Relaxed surfaces of RuO2 (P42/mnm)

Miller indices refer to the conventional cell with roughly a = 4.5 Å, c = 3.1 Å. A slab's termination, or an adsorbate's site, needn't be the most stable one. Unless it was free, the lattice is the bulk crystal's, which may come from another functional.

A (110) slab with CH3 added as an adsorbate (CH3O24Ru12, net moment 2.3 μB), relaxed in r2SCAN with the first 22 atoms held:
40
Lattice="6.2212 0 0 0 6.3596 0 0 0 23.2663" pbc="T T F"
O 0 0 6.001
O 3.111 0 6.001
Ru 1.555 0 7.112
Ru 4.666 0 7.112
O 1.555 1.966 7.123
O 4.666 1.966 7.123
O 1.555 4.394 7.123
O 4.666 4.394 7.123
Ru 0 3.18 7.301
Ru 3.111 3.18 7.301
O 0 0 8.44
O 3.111 0 8.44
O 0 3.18 9.15
O 3.111 3.18 9.15
Ru 0 0 10.383
Ru 3.111 0 10.383
O 1.555 1.24 10.383
O 4.666 1.24 10.383
Ru 1.555 3.18 10.383
Ru 4.666 3.18 10.383
O 1.555 5.119 10.383
O 4.666 5.119 10.383
O 0 3.177 11.61
O 3.111 3.174 11.62
O 0 6.354 12.317
O 3.111 0.004 12.36
Ru 0 3.178 13.456
Ru 3.111 3.173 13.474
O 1.551 4.398 13.637
O 4.67 4.398 13.637
Ru 1.565 6.351 13.622
Ru 4.656 6.351 13.622
O 1.543 1.949 13.653
O 4.678 1.949 13.653
O 3.111 6.352 14.75
O 0 6.313 14.953
H 0 1.763 15.98
C 0 0.678 16.16
H 0.896 0.424 16.73
H 5.325 0.424 16.73

A (110) slab with CH3 added as an adsorbate (CH3O24Ru12, net moment 2.3 μB), relaxed in r2SCAN with the first 22 atoms held:
40
Lattice="6.2212 0 0 0 6.3596 0 0 0 23.2663" pbc="T T F"
O 0 0 6.001
O 3.111 0 6.001
Ru 1.555 0 7.112
Ru 4.666 0 7.112
O 1.555 1.966 7.123
O 4.666 1.966 7.123
O 1.555 4.394 7.123
O 4.666 4.394 7.123
Ru 0 3.18 7.301
Ru 3.111 3.18 7.301
O 0 0 8.44
O 3.111 0 8.44
O 0 3.18 9.15
O 3.111 3.18 9.15
Ru 0 0 10.383
Ru 3.111 0 10.383
O 1.555 1.24 10.383
O 4.666 1.24 10.383
Ru 1.555 3.18 10.383
Ru 4.666 3.18 10.383
O 1.555 5.119 10.383
O 4.666 5.119 10.383
O 0 3.178 11.61
O 3.111 3.176 11.62
O 0 6.357 12.319
O 3.111 0.009 12.361
Ru 0 3.185 13.456
Ru 3.111 3.18 13.473
O 1.553 4.405 13.637
O 4.669 4.405 13.637
Ru 1.566 6.358 13.622
Ru 4.655 6.358 13.622
O 1.544 1.957 13.658
O 4.677 1.957 13.658
O 3.111 0.007 14.754
O 0 6.341 14.942
C 0 0.615 16.207
H 0.894 1.234 16.312
H 5.327 1.234 16.312
H 0 6.221 16.999
